Relaxed structures from a DFT study of the aqueous cleavage of the Al-N bond of Al(OH)2(H2O)-NHAl(OH)2(H2O) (a cluster model of AlN) by HF; 3 further explicit waters

They can include metastable forms and fragments. Learned potentials proposed many of the starting structures.

The reactants' complex (2 Al, 1 F, 16 H, 1 N and 9 O atoms, singlet), relaxed in B3LYP-D4 in a continuum of water:
29
pbc="F F F"
O 2.023 1.939 1.964
Al 1.453 1.176 0.493
O 0.042 2.121 0.034
O 2.646 1.009 -0.804
N 0.991 -0.663 0.847
Al -0.632 -1.484 0.24
O -1.096 -3.122 0.663
O 0.267 -2.004 -1.405
O -1.818 -0.478 -0.771
F -1.074 1.184 -2.314
O 1.193 -0.071 -2.811
O -1.84 1.715 1.85
O -1.517 -0.852 1.868
H -2.558 -0.077 -0.288
H -0.358 1.904 -0.833
H -0.217 -2.611 -1.987
H 3.113 1.808 -1.084
H 1.014 -0.767 1.867
H -0.822 -3.834 0.071
H 0.661 -1.268 -2.006
H -1.136 1.941 1.168
H -1.491 0.255 -1.502
H 1.78 -1.226 0.511
H 1.814 0.346 -2.155
H 0.375 0.485 -2.752
H -1.579 2.18 2.66
H 2.786 1.549 2.412
H -2.339 -1.301 2.12
H -1.679 0.149 1.946

The products' complex (2 Al, 1 F, 16 H, 1 N and 9 O atoms, singlet), relaxed in B3LYP-D4 in a continuum of water:
29
pbc="F F F"
O 0.64 2.284 0.768
Al 0.989 1.681 -0.841
O 1.847 2.77 -1.896
O -0.476 0.95 -1.517
N 2.183 0.159 -0.714
Al -0.521 -2.206 0.589
O 0 -1.63 2.154
O -1.566 -0.896 -0.112
O 0.734 -2.374 -0.62
F -1.496 -3.596 0.733
O -3.049 0.387 1.591
O 0.177 -1.296 -3.116
O -0.69 0.942 2.732
H 1.288 2.877 1.173
H 1.539 3.682 -1.982
H -1.157 1.54 -1.871
H -2.215 -0.422 0.509
H 1.687 -0.752 -0.638
H 0.254 -2.256 2.845
H -1.139 -0.167 -0.694
H 1.372 -3.096 -0.543
H 2.788 0.087 -1.539
H -2.245 0.717 2.085
H 2.809 0.224 0.096
H -3.468 1.175 1.213
H 0.391 -1.809 -2.304
H -0.079 -0.428 -2.74
H -0.392 0.006 2.605
H -0.202 1.447 2.033

An intermediate (2 Al, 1 F, 16 H, 1 N and 9 O atoms, singlet), relaxed in B3LYP-D4 in a continuum of water:
29
pbc="F F F"
O 0.435 0.895 1.348
Al 0.442 1.288 -0.429
O 2.069 1.885 -0.666
O -0.914 2.306 -0.832
N 0.163 -0.33 -1.393
Al -0.919 -1.734 -0.672
O 1.96 -1.113 1.771
O 0.118 -2.573 0.465
O -2.363 -1.074 0.067
F -1.341 -2.742 -1.994
O -1.889 0.286 2.279
O 3.774 -0.174 -0.085
O -3.318 1.154 -1.306
H 1.069 0.125 1.609
H 2.299 2.255 -1.53
H -0.976 3.194 -0.456
H 3.231 0.624 -0.315
H -0.23 -0.077 -2.309
H 2.679 -0.894 1.129
H -0.199 -3.377 0.898
H -2.13 -0.295 1.494
H -2.812 -0.367 -0.451
H 1.084 -0.73 -1.614
H -1.849 -0.306 3.045
H -0.467 0.688 1.78
H 1.356 -1.747 1.297
H 4.586 0.174 0.313
H -2.45 1.619 -1.179
H -3.406 1.041 -2.264
